Relaxed point defects in InAl3N4 (Cm)

Each is one defect in a periodic cell, named by the atoms that it adds and removes. Nearby atoms may have rearranged, and its site needn't be the most stable one. Unless it was free, the lattice is the bulk crystal's, which may come from another functional.

Cu in place of one In atom (Al27CuIn8N36, charge -1, atomic moments summing to 0.9 μB), loosely relaxed in r2SCAN:
72
Lattice="0 -9.6072 0 9.1687 0 4.9334 -8.4925 -4.8036 4.9261" pbc="T T T"
N 1.83 -9.604 0.997
N 1.861 -6.407 1.007
N 1.861 -3.199 1.007
N -1.458 -9.608 1.439
N -1.508 -6.406 1.472
N -1.508 -3.201 1.471
Al -1.336 -11.179 2.453
Al 4.516 -9.606 2.48
Al -1.336 -8.035 2.453
Al 4.542 -6.413 2.478
Al -1.339 -4.803 2.471
Al 4.541 -3.192 2.479
Al 1.336 -9.606 2.821
Al -4.519 -11.211 2.862
Al -4.52 -8.004 2.861
Al 1.363 -6.411 2.862
Al -4.517 -4.803 2.863
Al 1.362 -3.197 2.862
N -5.496 -12.813 3.416
N 0.383 -11.215 3.433
N -5.499 -9.607 3.423
N 6.235 -9.608 3.414
N 0.383 -8 3.434
N -5.496 -6.401 3.416
N 6.283 -6.414 3.427
N 0.389 -4.805 3.424
N 6.282 -3.195 3.426
N -2.807 -11.207 3.609
N 3.047 -9.606 3.618
N -2.807 -8.005 3.608
N 3.076 -6.41 3.616
N -2.806 -4.802 3.61
N 3.076 -3.195 3.617
In -2.606 -12.806 4.928
In 3.278 -11.199 4.942
In -2.602 -9.605 4.924
In 3.278 -8.012 4.942
In -2.607 -6.404 4.927
Cu -8.45 -4.802 4.91
In 3.295 -4.803 4.92
Al -5.773 -12.841 5.385
Al 0.152 -11.213 5.394
Al -5.751 -9.607 5.388
Al 6.103 -9.608 5.391
Al 0.152 -8.001 5.394
Al -5.773 -6.371 5.385
Al 6.047 -6.411 5.394
Al 0.156 -4.804 5.388
Al 6.047 -3.198 5.394
N -0.739 -12.815 5.946
N 5.155 -11.206 5.939
N -0.735 -9.608 5.946
N 5.155 -8.011 5.94
N -0.74 -6.4 5.944
N 5.157 -4.805 5.938
N -4.129 -12.809 6.39
N 1.762 -11.218 6.43
N -4.119 -9.605 6.4
N 1.763 -7.995 6.429
N -4.129 -6.402 6.39
N 1.782 -4.803 6.378
Al 1.929 -9.606 7.435
Al 1.925 -6.366 7.441
Al 1.927 -3.24 7.44
Al -1.23 -12.852 7.814
Al -1.233 -9.608 7.804
Al -1.231 -6.365 7.811
N 0.47 -12.931 8.582
N 0.47 -9.606 8.585
N 0.465 -6.282 8.579
In 0.669 -11.283 9.845
In 0.669 -7.927 9.844

Cu in place of one In atom (Al27CuIn8N36, charge +1, atomic moments summing to 0.8 μB), loosely relaxed in r2SCAN:
72
Lattice="0 -9.6072 0 9.1687 0 4.9334 -8.4925 -4.8036 4.9261" pbc="T T T"
N 1.722 -9.597 0.996
N 1.853 -6.404 1.004
N 1.854 -3.197 1.004
N -1.388 -9.603 1.412
N -1.499 -6.41 1.464
N -1.499 -3.194 1.466
Al -1.309 -11.212 2.484
Al 4.508 -9.608 2.484
Al -1.31 -8 2.483
Al 4.538 -6.419 2.475
Al -1.327 -4.803 2.474
Al 4.536 -3.187 2.476
Al -4.515 -11.203 2.863
Al 1.311 -9.603 2.874
Al -4.516 -8.011 2.862
Al 1.365 -6.406 2.869
Al -4.503 -4.803 2.857
Al 1.367 -3.199 2.87
N -5.495 -12.817 3.418
N 0.385 -11.218 3.449
N -5.495 -9.607 3.428
N 6.232 -9.611 3.415
N -5.496 -6.396 3.418
N 6.297 -6.425 3.425
N 0.394 -4.803 3.42
N 6.295 -3.185 3.424
N 0.384 -7.994 3.45
N -2.796 -11.194 3.6
N 3.034 -9.606 3.619
N -2.798 -8.012 3.597
N 3.08 -6.417 3.615
N -2.795 -4.8 3.607
N 3.08 -3.188 3.618
In -2.61 -12.805 4.923
In 3.275 -11.202 4.947
In -2.598 -9.602 4.931
In 3.277 -8.008 4.945
In 9.164 -6.471 4.932
In -2.612 -6.404 4.921
In 3.309 -4.804 4.907
In 9.163 -3.138 4.933
Al -5.778 -12.813 5.369
Al 0.143 -11.214 5.407
Al -5.741 -9.606 5.388
Al 6.075 -9.608 5.37
Al 0.143 -7.999 5.405
Al -5.779 -6.395 5.368
Al 6.048 -6.411 5.395
Al 0.154 -4.804 5.375
Al 6.048 -3.197 5.395
N 5.163 -11.196 5.941
N 5.165 -8.019 5.94
N 5.164 -4.805 5.934
N -0.74 -12.818 5.954
N -0.733 -9.606 5.952
N -0.744 -6.396 5.95
N -4.152 -12.823 6.378
N -4.115 -9.605 6.405
N 1.756 -7.989 6.449
N -4.152 -6.388 6.38
N 1.786 -4.805 6.363
N 1.754 -11.227 6.454
Al 1.948 -9.607 7.439
Al 1.965 -6.354 7.409
Al 1.968 -3.258 7.409
Al -1.268 -12.862 7.788
Al -1.245 -9.609 7.795
Al -1.265 -6.361 7.784
N 0.479 -13.008 8.595
N 0.47 -9.607 8.581
N 0.474 -6.216 8.587
Cu 0.671 -4.811 9.851

Fe in place of one In atom (Al27FeIn8N36, charge -1, atomic moments summing to 3.7 μB), loosely relaxed in r2SCAN:
72
Lattice="0 -9.6072 0 9.1687 0 4.9334 -8.4925 -4.8036 4.9261" pbc="T T T"
N 1.826 -9.608 1.003
N 1.86 -6.404 1.008
N 1.86 -3.205 1.009
N -1.45 -9.606 1.446
N -1.509 -6.402 1.472
N -1.509 -3.204 1.472
Al -1.336 -11.191 2.458
Al 4.527 -9.605 2.48
Al -1.337 -8.022 2.458
Al 4.539 -6.411 2.477
Al -1.341 -4.803 2.473
Al 4.538 -3.194 2.478
Al 1.343 -9.607 2.837
Al -4.521 -11.21 2.862
Al -4.521 -8.005 2.862
Al 1.362 -6.409 2.862
Al -4.521 -4.804 2.865
Al 1.362 -3.199 2.862
N -5.498 -12.813 3.418
N 0.384 -11.215 3.434
N -5.499 -9.608 3.423
N 6.246 -9.608 3.416
N 0.384 -8.001 3.434
N -5.498 -6.403 3.418
N 6.276 -6.409 3.426
N 0.388 -4.805 3.425
N 6.276 -3.199 3.426
N -2.809 -11.206 3.609
N 3.056 -9.605 3.616
N -2.809 -8.005 3.609
N 3.075 -6.407 3.617
N -2.808 -4.802 3.612
N 3.075 -3.197 3.617
In -2.608 -12.806 4.929
In 3.285 -11.2 4.937
In -2.601 -9.605 4.924
In 3.285 -8.011 4.937
In -2.608 -6.405 4.928
Fe -8.457 -4.805 4.94
In 3.29 -4.802 4.925
Al -5.777 -12.833 5.387
Al 0.152 -11.212 5.394
Al -5.75 -9.608 5.387
Al 6.099 -9.608 5.389
Al 0.152 -8.002 5.394
Al -5.776 -6.382 5.388
Al 6.046 -6.408 5.393
Al 0.154 -4.804 5.389
Al 6.046 -3.199 5.393
N -0.74 -12.813 5.941
N 5.159 -11.203 5.94
N -0.736 -9.608 5.945
N 5.159 -8.012 5.94
N -0.74 -6.402 5.941
N 5.154 -4.804 5.939
N -4.131 -12.811 6.389
N 1.769 -11.211 6.416
N -4.119 -9.606 6.398
N 1.769 -8.001 6.415
N -4.13 -6.401 6.39
N 1.778 -4.802 6.382
Al 1.921 -12.833 7.435
Al 1.928 -9.606 7.43
Al 1.922 -6.378 7.434
Al -1.224 -12.837 7.812
Al -1.233 -9.607 7.803
Al -1.224 -6.378 7.811
N 0.469 -12.897 8.573
N 0.469 -9.605 8.575
N 0.468 -6.315 8.571
In 0.669 -11.271 9.842
In 0.669 -7.939 9.842

Fe in place of one In atom (Al27FeIn8N36, charge +1, atomic moments summing to 3.7 μB), loosely relaxed in r2SCAN:
72
Lattice="0 -9.6072 0 9.1687 0 4.9334 -8.4925 -4.8036 4.9261" pbc="T T T"
In 0.001 -6.433 0.011
In -0.002 -3.171 0.01
N 1.708 -9.597 0.928
N 1.861 -6.404 1.007
N 1.86 -3.198 1.007
N -1.395 -9.611 1.353
N -1.506 -6.408 1.464
N -1.507 -3.201 1.466
Al -1.323 -11.212 2.468
Al 4.513 -9.605 2.475
Al -1.323 -8.005 2.468
Al 4.538 -6.416 2.478
Al -1.337 -4.804 2.482
Al 4.536 -3.189 2.479
Al -4.512 -11.201 2.859
Al 1.311 -9.605 2.85
Al -4.514 -8.013 2.859
Al 1.368 -6.406 2.871
Al -4.502 -4.803 2.86
Al 1.367 -3.2 2.872
N -5.489 -12.812 3.418
N 0.378 -11.214 3.434
N -5.494 -9.607 3.428
N 6.235 -9.609 3.416
N 0.377 -8 3.434
N -5.493 -6.4 3.418
N 6.299 -6.424 3.428
N 0.391 -4.804 3.426
N 6.295 -3.188 3.427
N -2.794 -11.196 3.597
N 3.03 -9.607 3.597
N -2.797 -8.014 3.595
N 3.079 -6.413 3.621
N -2.798 -4.802 3.619
N 3.078 -3.193 3.622
In -2.601 -12.801 4.927
In 3.269 -11.199 4.939
In -2.596 -9.604 4.929
In 3.27 -8.013 4.939
In -2.602 -6.411 4.927
In 3.299 -4.804 4.919
Al -5.762 -12.808 5.365
Al 0.148 -11.21 5.404
Al -5.732 -9.605 5.389
Al 6.052 -9.611 5.369
Al 0.147 -8.003 5.404
Al -5.764 -6.4 5.364
Al 6.042 -6.41 5.394
Al 0.155 -4.804 5.386
Al 6.041 -3.201 5.394
N 5.155 -11.2 5.935
N -0.732 -9.607 5.949
N 5.156 -8.019 5.936
N 5.159 -4.806 5.938
N -0.73 -12.814 5.968
N -0.732 -6.4 5.967
N -4.143 -12.818 6.38
N -4.11 -9.605 6.406
N 1.756 -7.986 6.449
N -4.145 -6.392 6.381
N 1.778 -4.802 6.387
N 1.757 -11.225 6.451
Al 1.947 -9.605 7.437
Al 1.966 -6.361 7.418
Al 1.973 -3.243 7.417
Al -1.267 -12.853 7.799
Al -1.244 -9.608 7.793
Al -1.27 -6.368 7.797
N 0.493 -13.005 8.643
N 0.47 -9.606 8.571
N 0.476 -6.21 8.642
Fe 0.666 -4.802 9.838

Fe in place of one In atom (Al27FeIn8N36, charge +3, atomic moments summing to 1.8 μB), loosely relaxed in r2SCAN:
72
Lattice="0 -9.6072 0 9.1687 0 4.9334 -8.4925 -4.8036 4.9261" pbc="T T T"
In 0.003 -6.383 0.027
In 0.002 -3.221 0.028
N 1.578 -0.001 0.851
N 1.856 -6.397 1.011
N 1.857 -3.211 1.01
N -1.306 -9.611 1.249
N -1.51 -6.396 1.454
N -1.51 -3.213 1.454
Al 4.499 -9.606 2.455
Al -1.301 -7.941 2.483
Al 4.529 -6.411 2.479
Al -1.335 -4.804 2.493
Al 4.529 -3.194 2.478
Al -1.299 -1.668 2.483
Al -4.504 -11.188 2.849
Al -4.504 -8.026 2.849
Al 1.268 -9.608 2.911
Al 1.373 -6.395 2.881
Al -4.486 -4.804 2.862
Al 1.374 -3.213 2.881
N -5.48 -12.808 3.416
N 0.373 -11.223 3.438
N -5.486 -9.607 3.429
N 6.224 -9.608 3.4
N 0.373 -7.993 3.437
N -5.481 -6.407 3.415
N 6.297 -6.424 3.428
N 0.387 -4.804 3.438
N 6.296 -3.184 3.428
N -2.777 -11.184 3.573
N 3.008 -9.608 3.565
N -2.781 -8.023 3.575
N 3.08 -6.41 3.628
N -2.789 -4.801 3.633
N 3.079 -3.196 3.628
In -2.598 -12.793 4.927
In 3.264 -11.199 4.93
In -2.588 -9.603 4.927
Fe 9.155 -9.604 4.926
In 3.266 -8.015 4.929
In -2.596 -6.417 4.928
In 3.293 -4.802 4.929
Al -5.75 -12.746 5.327
Al 6.002 -9.61 5.315
Al -5.75 -6.468 5.327
Al 0.146 -11.209 5.426
Al -5.715 -9.607 5.385
Al 0.147 -8.003 5.425
Al 6.034 -6.403 5.387
Al 0.154 -4.802 5.398
Al 6.034 -3.208 5.388
N 5.163 -11.19 5.925
N -0.73 -9.606 5.947
N 5.166 -8.029 5.925
N 5.153 -4.806 5.943
N -0.727 -12.813 5.995
N -0.725 -6.398 5.999
N -4.166 -12.822 6.364
N -4.101 -9.606 6.402
N -4.166 -6.39 6.365
N 1.767 -4.801 6.417
N 1.762 -11.23 6.46
N 1.763 -7.981 6.458
Al 1.961 -9.605 7.437
Al 2.007 -6.364 7.41
Al 2.006 -3.24 7.411
Al -1.308 -12.843 7.797
Al -1.252 -9.608 7.784
Al -1.309 -6.371 7.798
N 0.468 -9.605 8.551
N 0.505 -13.047 8.744
N 0.506 -6.162 8.749

Fe in place of one In atom (Al27FeIn8N36, charge -3, atomic moments summing to 3.6 μB), loosely relaxed in r2SCAN:
72
Lattice="0 -9.6072 0 9.1687 0 4.9334 -8.4925 -4.8036 4.9261" pbc="T T T"
In 0.019 -3.01 0.034
N 1.869 -9.554 1.035
N 1.864 -6.399 1.008
N 1.913 -3.25 1.043
N -1.465 -9.582 1.433
N -1.507 -6.397 1.481
N -1.54 -3.222 1.482
Al -1.302 -11.174 2.401
Al -1.335 -8.028 2.438
Al 4.492 -9.6 2.462
Al 4.56 -6.408 2.48
Al -1.349 -4.802 2.473
Al 4.513 -3.196 2.463
Al 1.339 -9.598 2.836
Al -4.499 -11.208 2.852
Al -4.517 -8.007 2.851
Al 1.361 -6.407 2.854
Al -4.527 -4.799 2.859
Al 1.368 -3.201 2.867
N -5.49 -12.803 3.416
N -5.491 -9.61 3.419
N 6.21 -9.603 3.397
N 0.38 -7.999 3.438
N -5.501 -6.407 3.403
N 6.295 -6.407 3.437
N 0.384 -4.803 3.428
N 6.245 -3.2 3.415
N 0.393 -11.214 3.453
N -2.781 -11.203 3.583
N 3.044 -9.602 3.624
N -2.808 -8.008 3.591
N 3.077 -6.4 3.6
N -2.821 -4.793 3.607
N 3.072 -3.186 3.628
In -2.594 -12.792 4.925
In -2.579 -9.609 4.916
In 3.288 -8.001 4.936
In -2.649 -6.407 4.915
In 3.29 -4.799 4.927
In 3.27 -11.192 4.959
Fe -8.34 -5.109 4.971
Al -5.77 -12.812 5.387
Al 0.161 -11.215 5.416
Al -5.732 -9.621 5.391
Al 6.114 -9.604 5.376
Al 0.15 -7.997 5.395
Al -5.851 -6.373 5.384
Al 6.054 -6.407 5.399
Al 0.146 -4.81 5.392
Al 6.043 -3.199 5.388
N 5.166 -11.199 5.931
N 5.17 -8.012 5.932
N -0.768 -6.406 5.903
N 5.159 -4.806 5.939
N -0.715 -9.606 5.964
N -0.727 -3.212 5.96
N -4.129 -12.793 6.387
N -4.103 -9.616 6.396
N 1.768 -7.999 6.411
N -4.167 -6.401 6.386
N 1.77 -4.794 6.383
N 1.759 -11.212 6.458
Al 1.909 -6.378 7.422
Al 1.896 -12.844 7.475
Al 1.914 -9.592 7.451
Al -1.192 -12.856 7.842
Al -1.213 -9.587 7.826
Al -1.282 -6.378 7.766
N 0.396 -6.332 8.43
N 0.473 -12.927 8.63
N 0.478 -9.544 8.626
In 0.668 -11.269 9.84

Fe in place of one In atom (Al27FeIn8N36, charge -2, atomic moments summing to 3.1 μB), loosely relaxed in r2SCAN:
72
Lattice="0 -9.6072 0 9.1687 0 4.9334 -8.4925 -4.8036 4.9261" pbc="T T T"
N 1.83 -9.601 1.001
N 1.859 -6.404 1.007
N 1.866 -3.201 1.011
N -1.446 -9.604 1.443
N -1.508 -6.399 1.475
N -1.513 -3.202 1.473
Al -1.339 -11.188 2.454
Al 4.529 -9.603 2.48
Al -1.343 -8.022 2.455
Al 4.542 -6.411 2.478
Al -1.344 -4.801 2.473
Al 4.535 -3.191 2.477
Al 1.345 -9.603 2.836
Al -4.522 -11.21 2.859
Al -4.524 -8.005 2.859
Al 1.363 -6.407 2.86
Al -4.522 -4.801 2.861
Al 1.365 -3.198 2.864
N -5.5 -12.813 3.421
N 0.384 -11.214 3.43
N -5.504 -9.607 3.425
N 6.248 -9.61 3.418
N 0.381 -8 3.427
N -5.504 -6.401 3.42
N 6.282 -6.412 3.428
N 0.386 -4.803 3.424
N 6.275 -3.199 3.424
N -2.812 -11.203 3.604
N 3.055 -9.602 3.606
N -2.813 -8.005 3.603
N 3.074 -6.404 3.613
N -2.813 -4.796 3.609
N 3.074 -3.189 3.618
In -2.603 -12.8 4.934
In 3.282 -11.191 4.945
In -2.604 -9.603 4.929
In 3.287 -8.009 4.939
In -2.611 -6.403 4.926
Fe -8.439 -4.873 4.944
In 3.29 -4.799 4.927
Al -5.774 -12.829 5.389
Al 0.154 -11.214 5.395
Al -5.751 -9.607 5.39
Al 6.102 -9.606 5.391
Al 0.152 -8.004 5.39
Al -5.775 -6.377 5.389
Al 6.049 -6.408 5.394
Al 0.154 -4.806 5.389
Al 6.045 -3.2 5.393
N 5.169 -11.204 5.942
N -0.728 -9.609 5.944
N 5.171 -8.011 5.942
N -0.736 -6.406 5.935
N 5.16 -4.805 5.94
N -0.728 -3.209 5.948
N -4.136 -12.808 6.392
N 1.759 -11.215 6.428
N -4.128 -9.604 6.405
N 1.76 -8 6.417
N -4.133 -6.397 6.395
N 1.773 -4.801 6.386
Al 1.915 -12.837 7.442
Al 1.925 -9.605 7.425
Al 1.919 -6.38 7.424
Al -1.211 -12.843 7.818
Al -1.232 -9.606 7.798
Al -1.231 -6.38 7.799
N 0.474 -12.913 8.595
N 0.467 -9.597 8.573
N 0.459 -6.321 8.551
In 0.667 -11.266 9.84
In 0.67 -7.938 9.847

Fe in place of one In atom (Al27FeIn8N36, atomic moments summing to 4.6 μB), loosely relaxed in r2SCAN:
72
Lattice="0 -9.6072 0 9.1687 0 4.9334 -8.4925 -4.8036 4.9261" pbc="T T T"
Fe -0.003 -9.606 0.003
N 1.755 0 0.943
N 1.863 -6.404 1.01
N 1.863 -3.205 1.01
N -1.423 -9.607 1.387
N -1.51 -6.401 1.468
N -1.511 -3.204 1.468
Al -1.331 -11.204 2.459
Al 4.531 -9.606 2.477
Al -1.332 -8.009 2.458
Al 4.539 -6.413 2.48
Al -1.342 -4.803 2.481
Al 4.538 -3.192 2.48
Al 1.329 -9.608 2.838
Al -4.519 -11.205 2.859
Al -4.519 -8.009 2.859
Al 1.366 -6.405 2.867
Al -4.514 -4.804 2.865
Al 1.365 -3.203 2.867
N -5.496 -12.81 3.417
N 0.381 -11.213 3.426
N -5.498 -9.608 3.424
N 6.253 -9.608 3.416
N 0.381 -8.003 3.426
N -5.497 -6.405 3.417
N 6.286 -6.416 3.426
N 0.387 -4.805 3.43
N 6.286 -3.193 3.426
N -2.8 -11.199 3.598
N 3.046 -9.606 3.595
N -2.801 -8.011 3.598
N 3.077 -6.408 3.62
N -2.806 -4.802 3.62
N 3.076 -3.197 3.621
In -2.602 -12.801 4.929
In 3.276 -11.199 4.934
In -2.599 -9.604 4.926
In 3.276 -8.013 4.934
In -2.602 -6.41 4.93
In 9.167 -6.429 4.932
In 3.287 -4.802 4.931
In 9.167 -3.175 4.933
Al -5.767 -12.817 5.372
Al 0.152 -11.21 5.395
Al -5.737 -9.607 5.389
Al 6.065 -9.608 5.373
Al 0.152 -8.004 5.395
Al -5.767 -6.398 5.372
Al 6.042 -6.406 5.392
Al 0.154 -4.804 5.394
Al 6.041 -3.201 5.392
N 5.156 -11.2 5.936
N -0.734 -9.607 5.941
N 5.157 -8.015 5.936
N 5.153 -4.804 5.941
N -0.732 -12.811 5.958
N -0.732 -6.404 5.959
N -4.138 -12.816 6.385
N 1.765 -11.218 6.427
N -4.112 -9.606 6.402
N 1.765 -7.993 6.427
N -4.139 -6.396 6.385
N 1.772 -4.802 6.399
Al 1.934 -12.834 7.437
Al 1.937 -9.606 7.427
Al 1.934 -6.377 7.436
Al -1.228 -12.836 7.815
Al -1.239 -9.607 7.794
Al -1.229 -6.379 7.815
N 0.482 -12.92 8.63
N 0.468 -9.606 8.562
N 0.481 -6.291 8.63

Fe in place of one In atom (Al27FeIn8N36, charge +2, atomic moments summing to 2.8 μB), loosely relaxed in r2SCAN:
72
Lattice="0 -9.6072 0 9.1687 0 4.9334 -8.4925 -4.8036 4.9261" pbc="T T T"
In -0.003 -6.422 0.009
In -0.004 -3.184 0.009
N 1.606 -9.603 0.934
N 1.852 -6.4 1.008
N 1.852 -3.206 1.008
N -1.31 -9.604 1.333
N -1.504 -6.403 1.459
N -1.505 -3.202 1.46
Al 4.504 -9.607 2.469
Al -1.299 -7.964 2.488
Al 4.532 -6.415 2.476
Al -1.332 -4.803 2.482
Al 4.531 -3.189 2.476
Al -1.298 -1.641 2.487
Al -4.507 -11.194 2.857
Al 1.288 -9.606 2.901
Al -4.507 -8.02 2.857
Al 1.37 -6.399 2.877
Al -4.494 -4.804 2.859
Al 1.37 -3.207 2.877
N -5.491 -12.813 3.416
N 0.381 -11.221 3.449
N -5.49 -9.608 3.428
N 6.232 -9.609 3.405
N 0.38 -7.993 3.449
N -5.492 -6.401 3.415
N 6.3 -6.428 3.424
N 0.39 -4.804 3.431
N 6.299 -3.181 3.424
N -2.783 -11.188 3.584
N 3.022 -9.607 3.59
N -2.785 -8.02 3.585
N 3.08 -6.413 3.622
N -2.793 -4.801 3.62
N 3.08 -3.191 3.623
In -2.606 -12.799 4.924
In 3.27 -11.199 4.938
In -2.592 -9.604 4.931
Fe 9.155 -9.609 4.931
In 3.273 -8.012 4.937
In -2.605 -6.411 4.924
In 3.3 -4.803 4.918
Al -5.772 -12.773 5.344
Al 6.038 -9.608 5.336
Al -5.772 -6.439 5.344
Al 0.146 -11.214 5.419
Al -5.729 -9.607 5.385
Al 0.147 -8.001 5.418
Al 6.043 -6.407 5.39
Al 0.154 -4.804 5.386
Al 6.042 -3.201 5.39
N 5.169 -11.189 5.933
N -0.729 -9.607 5.948
N 5.171 -8.027 5.933
N 5.16 -4.805 5.937
N -0.735 -12.817 5.973
N -0.735 -6.398 5.973
N -4.168 -12.826 6.368
N -4.109 -9.605 6.403
N -4.168 -6.385 6.369
N 1.776 -4.804 6.389
N 1.761 -11.23 6.457
N 1.763 -7.986 6.453
Al 1.953 -9.607 7.439
Al 1.979 -6.361 7.408
Al 1.98 -3.248 7.409
Al -1.28 -12.851 7.79
Al -1.247 -9.608 7.787
Al -1.279 -6.366 7.79
N 0.468 -9.606 8.564
N 0.492 -13.041 8.676
N 0.492 -6.176 8.672

Mn in place of one In atom (Al27In8MnN36, charge +4, atomic moments summing to 3.4 μB), loosely relaxed in r2SCAN:
72
Lattice="0 -9.6072 0 9.1687 0 4.9334 -8.4925 -4.8036 4.9261" pbc="T T T"
In -0.002 -6.395 0.02
In -0.001 -3.206 0.02
N 1.856 -6.398 1.01
N 1.856 -3.209 1.012
N -1.322 -9.608 1.271
N -1.516 -6.399 1.471
N -1.515 -3.208 1.471
Al -1.28 -7.979 2.446
Al -1.28 -1.632 2.448
Al 4.54 -9.605 2.45
Al 4.558 -6.419 2.473
Al -1.321 -4.804 2.482
Al 4.558 -3.188 2.475
Al -4.532 -11.193 2.839
Al -4.536 -8.024 2.84
Al 1.266 -9.61 2.854
Al 1.346 -6.401 2.857
Al -4.517 -4.804 2.852
Al 1.347 -3.213 2.858
N -5.478 -12.807 3.414
N 0.383 -11.218 3.437
N -5.487 -9.608 3.431
N 6.235 -9.606 3.402
N 0.382 -8 3.437
N -5.479 -6.408 3.414
N 6.294 -6.423 3.428
N 0.39 -4.806 3.441
N 6.294 -3.183 3.427
N -2.779 -11.172 3.564
N 3.019 -9.605 3.558
N -2.782 -8.034 3.566
N 3.075 -6.412 3.616
N -2.799 -4.803 3.627
N 3.076 -3.193 3.619
In -2.594 -12.793 4.952
In 3.269 -11.197 4.964
In -2.586 -9.609 4.967
In 3.269 -8.016 4.965
In -2.594 -6.418 4.956
In 3.289 -4.805 4.958
Al -5.772 -12.77 5.333
Al 6.033 -9.607 5.323
Al -5.773 -6.444 5.335
Al 0.152 -11.211 5.417
Al -5.734 -9.607 5.388
Al 0.153 -8.003 5.419
Al 6.04 -6.403 5.384
Al 0.157 -4.803 5.4
Al 6.04 -3.203 5.385
N -6.884 -4.803 5.786
N 5.161 -11.187 5.926
N -0.732 -9.605 5.948
N 5.162 -8.025 5.926
N 5.151 -4.802 5.937
N -0.73 -12.809 5.986
N -0.729 -6.401 5.987
N -4.167 -12.822 6.366
N -4.11 -9.606 6.408
N -4.168 -6.39 6.369
N 1.772 -4.803 6.412
N 1.764 -11.23 6.455
N 1.764 -7.982 6.455
Al 1.948 -9.608 7.447
Al 1.979 -6.366 7.434
Al 1.98 -3.24 7.432
Al -1.273 -12.842 7.812
Al -1.247 -9.605 7.798
Al -1.274 -6.371 7.814
N 0.464 -9.605 8.562
N 0.5 -13.02 8.726
N 0.499 -6.189 8.728
Mn 0.664 -4.8 9.84

Mn in place of one In atom (Al27In8MnN36, charge +2, atomic moments summing to 1.9 μB), loosely relaxed in r2SCAN:
72
Lattice="0 -9.6072 0 9.1687 0 4.9334 -8.4925 -4.8036 4.9261" pbc="T T T"
In 0.002 -6.396 0.021
In 0.001 -3.207 0.022
N 1.86 -6.398 1.011
N 1.86 -3.21 1.011
N -1.324 -9.608 1.27
N -1.51 -6.396 1.46
N -1.51 -3.211 1.46
Al 4.505 -9.606 2.46
Al -1.305 -7.963 2.47
Al 4.531 -6.414 2.478
Al -1.338 -4.803 2.491
Al 4.531 -3.191 2.478
Al -1.304 -1.644 2.469
Al -4.505 -11.193 2.851
Al 1.281 -9.608 2.88
Al -4.506 -8.021 2.852
Al 1.372 -6.397 2.877
Al -4.492 -4.804 2.864
Al 1.372 -3.211 2.877
N -5.483 -12.807 3.414
N 0.376 -11.22 3.435
N -5.488 -9.608 3.427
N 6.23 -9.607 3.403
N 0.376 -7.996 3.435
N -5.484 -6.407 3.413
N 6.295 -6.424 3.427
N 0.387 -4.805 3.439
N 6.295 -3.184 3.427
N -2.779 -11.186 3.576
N 3.014 -9.608 3.571
N -2.781 -8.021 3.577
N 3.079 -6.41 3.627
N -2.793 -4.802 3.633
N 3.079 -3.196 3.626
In -2.599 -12.792 4.929
In 3.266 -11.198 4.932
In -2.589 -9.604 4.926
In 3.267 -8.017 4.932
In -2.598 -6.417 4.93
In 3.292 -4.803 4.93
Al -5.765 -12.771 5.337
Al 6.024 -9.609 5.33
Al -5.765 -6.442 5.337
Al 0.148 -11.21 5.418
Al -5.721 -9.607 5.388
Al 0.149 -8.004 5.418
Al 6.037 -6.404 5.39
Al 0.155 -4.803 5.4
Al 6.037 -3.205 5.39
N -6.885 -4.803 5.79
N 5.163 -11.191 5.927
N -0.73 -9.607 5.947
N 5.165 -8.027 5.927
N 5.155 -4.805 5.942
N -0.728 -12.812 5.989
N -0.727 -6.401 5.99
N -4.165 -12.822 6.367
N -4.102 -9.606 6.402
N -4.165 -6.391 6.368
N 1.772 -4.802 6.41
N 1.762 -11.23 6.456
N 1.762 -7.983 6.455
Al 1.953 -9.606 7.437
Al 1.983 -6.364 7.423
Al 1.984 -3.241 7.423
Al -1.28 -12.844 7.807
Al -1.249 -9.607 7.788
Al -1.28 -6.37 7.808
N 0.467 -9.605 8.557
N 0.499 -13.02 8.724
N 0.499 -6.189 8.727
Mn 0.659 -14.407 9.846

Mn in place of one In atom (Al27In8MnN36, atomic moments summing to 3.7 μB), loosely relaxed in r2SCAN:
72
Lattice="0 -9.6072 0 9.1687 0 4.9334 -8.4925 -4.8036 4.9261" pbc="T T T"
N 1.776 -9.6 0.97
N 1.862 -6.406 1.007
N 1.861 -3.198 1.007
N -1.435 -9.61 1.408
N -1.506 -6.408 1.468
N -1.506 -3.201 1.469
Al -1.332 -11.197 2.467
Al 4.519 -9.605 2.481
Al -1.332 -8.019 2.466
Al 4.54 -6.414 2.479
Al -1.338 -4.804 2.476
Al 4.539 -3.191 2.48
Al 1.331 -9.605 2.841
Al -4.517 -11.207 2.863
Al -4.519 -8.008 2.863
Al 1.365 -6.408 2.866
Al -4.511 -4.803 2.862
Al 1.364 -3.198 2.867
N -5.494 -12.813 3.418
N 0.381 -11.214 3.435
N -5.498 -9.607 3.427
N 6.24 -9.608 3.418
N 0.381 -8.001 3.435
N -5.497 -6.4 3.418
N 6.291 -6.418 3.427
N 0.39 -4.805 3.424
N 6.289 -3.192 3.427
N -2.803 -11.203 3.607
N 3.044 -9.607 3.611
N -2.805 -8.009 3.605
N 3.078 -6.412 3.618
N -2.803 -4.802 3.614
N 3.076 -3.194 3.619
In -2.603 -12.806 4.928
In 3.275 -11.2 4.94
In -2.599 -9.605 4.928
In 3.275 -8.012 4.941
In -2.605 -6.406 4.927
In 3.297 -4.803 4.919
Al -5.763 -12.826 5.379
Al 0.15 -11.211 5.398
Al -5.74 -9.606 5.39
Al 6.071 -9.609 5.386
Al 0.149 -8.003 5.398
Al -5.764 -6.384 5.379
Al 6.045 -6.41 5.395
Al 0.155 -4.804 5.384
Al 6.044 -3.199 5.395
N 5.154 -11.204 5.94
N -0.734 -9.608 5.947
N 5.155 -8.013 5.94
N 5.158 -4.805 5.938
N -0.735 -12.814 5.954
N -0.737 -6.401 5.953
N -4.132 -12.814 6.388
N 1.761 -11.219 6.436
N -4.114 -9.605 6.404
N 1.759 -7.992 6.435
N -4.134 -6.397 6.388
N 1.78 -4.802 6.38
Al 1.939 -9.606 7.433
Al 1.944 -6.367 7.424
Al 1.949 -3.237 7.423
Al -1.247 -12.847 7.802
Al -1.239 -9.608 7.798
Al -1.25 -6.371 7.801
N 0.482 -12.959 8.601
N 0.47 -9.606 8.574
N 0.469 -6.255 8.601
Mn 0.675 -4.801 9.824
In 0.674 -11.254 9.854
In 0.672 -7.956 9.854
